Relaxed structures from a DFT study of the aqueous equilibrium [Co(H2O)6]²⁺ + C4H4NO2⁻ ⇌ [Co(C4H4NO2)(H2O)5]⁺ + H2O; ligand, in any protonation state: succinimidate

They can include metastable forms and fragments. Learned potentials proposed many of the starting structures.

A dissolved species (4 C, 1 Co, 14 H, 1 N and 7 O atoms, charge +1, quartet), relaxed in B3LYP-D4 in a continuum of water:
27
pbc="F F F"
Co 1.003 0.117 0.705
O -1.303 2.037 -0.872
C -1.493 0.822 -1.044
C -2.639 0.256 -1.86
C -2.414 -1.252 -1.787
C -1.174 -1.382 -0.925
O -0.661 -2.469 -0.615
N -0.696 -0.162 -0.53
H -3.59 0.586 -1.414
H -2.592 0.668 -2.879
H -3.239 -1.805 -1.313
H -2.221 -1.72 -2.764
O -0.192 0.294 2.473
O 2.721 0.386 1.983
O 0.964 2.223 0.413
O 1.314 -1.955 1.033
O 2.254 -0.117 -1.04
H 0.595 -2.344 0.457
H 0.3 0.491 3.286
H -0.896 0.962 2.425
H 3.461 -0.217 1.807
H 3.107 1.276 1.971
H 0.896 2.73 1.237
H 0.092 2.344 -0.064
H 1.124 -2.243 1.939
H 2.069 0.52 -1.749
H 3.208 -0.046 -0.873

A dissolved species (4 C, 1 Co, 12 H, 1 N and 6 O atoms, charge +1, quartet), relaxed in B3LYP-D4 in a continuum of water:
24
pbc="F F F"
Co -0.5 1.03 -0.766
O 2.418 -0.428 -0.575
C 1.6 -0.924 0.213
C 1.925 -2.063 1.156
C 0.621 -2.283 1.917
C -0.323 -1.264 1.313
O -1.504 -1.128 1.656
N 0.295 -0.513 0.342
H 2.246 -2.933 0.563
H 2.772 -1.768 1.793
H 0.19 -3.288 1.789
H 0.7 -2.094 2.999
O -0.59 2.799 0.279
O -1.405 0.571 -2.561
O 1.259 1.608 -1.723
O -2.49 0.622 -0.015
H -0.144 3.575 -0.098
H -2.375 0.528 -2.579
H -2.947 1.377 0.385
H -1.127 1.033 -3.369
H 1.226 1.571 -2.693
H -2.304 -0.021 0.724
H 1.873 0.874 -1.429
H -1.415 3.119 0.679

A dissolved species (4 C, 1 Co, 14 H, 1 N and 7 O atoms, charge +1, quartet), relaxed in B3LYP-D4 in a continuum of water:
27
pbc="F F F"
Co -0.443 1.149 -0.012
O -0.667 -1.493 -2.055
C 0.041 -1.732 -1.063
C 0.714 -3.068 -0.813
C 1.434 -2.858 0.516
C 1.112 -1.418 0.867
O 1.538 -0.844 1.883
N 0.306 -0.832 -0.068
H 1.389 -3.29 -1.654
H -0.052 -3.857 -0.788
H 2.527 -2.978 0.459
H 1.073 -3.51 1.326
O -1.232 3.155 0.055
O 0.778 1.647 1.658
O -2.061 0.59 1.275
O 1.132 1.739 -1.363
O -1.649 0.922 -1.742
H -0.706 3.786 0.573
H -1.358 3.574 -0.811
H 0.278 1.971 2.423
H 1.138 0.749 1.916
H -2.631 1.32 1.567
H -1.802 0.12 2.084
H 1.118 2.674 -1.627
H 2.029 1.581 -1.029
H -1.404 -0.007 -2.017
H -2.602 0.911 -1.561

A dissolved species (4 C, 1 Co, 14 H, 1 N and 7 O atoms, charge +1, quartet), relaxed in B3LYP-D4 in a continuum of water:
27
pbc="F F F"
Co 0.093 -0.973 0.782
O 2.01 1.574 -0.218
C 0.882 1.614 -0.735
C 0.439 2.691 -1.706
C -1.006 2.312 -2.02
C -1.219 1.043 -1.218
O -2.277 0.393 -1.223
N -0.108 0.7 -0.498
H 0.551 3.675 -1.226
H 1.103 2.674 -2.583
H -1.194 2.101 -3.084
H -1.742 3.064 -1.698
O 0.303 -2.661 2.105
O -1.742 -1.805 0.093
O 1.972 -0.343 1.576
O 1.122 -2.064 -0.765
O -0.91 0.044 2.372
H -0.224 -3.438 1.859
H 1.209 -2.991 2.219
H -2.369 -2.001 0.807
H -2.131 -1.039 -0.419
H 2.194 0.393 0.939
H 2.679 -1.001 1.491
H 1.047 -1.656 -1.644
H 2.075 -2.177 -0.618
H -1.831 0.293 2.19
H -0.929 -0.423 3.223

A dissolved species with 12 outer waters (4 C, 1 Co, 38 H, 1 N and 19 O atoms, charge +1, quartet), relaxed in B3LYP-D4 in a continuum of water:
63
pbc="F F F"
Co -0.14 -0.664 0.011
O -1.941 1.512 -1.967
C -2.508 0.403 -1.837
C -3.871 0.101 -2.418
C -4.091 -1.361 -2.043
C -2.83 -1.719 -1.281
O -2.608 -2.843 -0.81
N -1.97 -0.654 -1.18
H -4.607 0.792 -1.978
H -3.851 0.289 -3.502
H -4.962 -1.531 -1.392
H -4.191 -2.034 -2.909
O -1.287 -0.256 1.743
O 1.623 -0.697 1.287
O 0.201 1.394 -0.428
O -0.274 -2.767 0.395
O 0.943 -1.136 -1.769
H -1.155 -2.968 -0.025
H -0.815 -0.464 2.577
H -1.651 0.659 1.856
H 2.326 -1.355 1.061
H 2.087 0.167 1.42
H 0.198 2.031 0.329
H -0.56 1.628 -1.019
H -0.347 -3.053 1.344
H 0.705 -0.506 -2.492
H 1.926 -1.085 -1.707
O 0.475 -1.13 3.707
H 0.884 -0.711 4.478
H 1.076 -0.973 2.938
O 0.24 0.674 -3.721
H -0.466 1.156 -3.25
H 0.949 1.325 -3.837
O 0.43 3.11 1.678
H 1.254 2.663 1.965
H -0.324 2.774 2.202
O 3.688 -0.845 -1.554
H 3.828 -1.463 -0.796
H 4.247 -1.167 -2.277
O -0.461 -3.574 2.975
H 0.162 -4.293 3.159
H -0.082 -2.779 3.419
O 2.886 1.787 -1.067
H 1.913 1.655 -1.012
H 3.238 0.896 -1.279
O 2.823 1.724 1.652
H 3.674 1.76 2.113
H 3.02 1.852 0.687
O -2.18 2.257 2.15
H -2.46 2.741 1.326
H -2.9 2.368 2.788
O -2.739 3.571 -0.161
H -2.558 2.908 -0.856
H -1.957 4.173 -0.187
O 1.807 -4.306 -0.483
H 1.004 -3.776 -0.25
H 1.857 -4.277 -1.451
O -0.432 5.115 -0.01
H 0.086 5.123 -0.83
H 0.018 4.463 0.572
O 3.516 -2.515 0.563
H 4.155 -2.897 1.183
H 2.976 -3.268 0.2
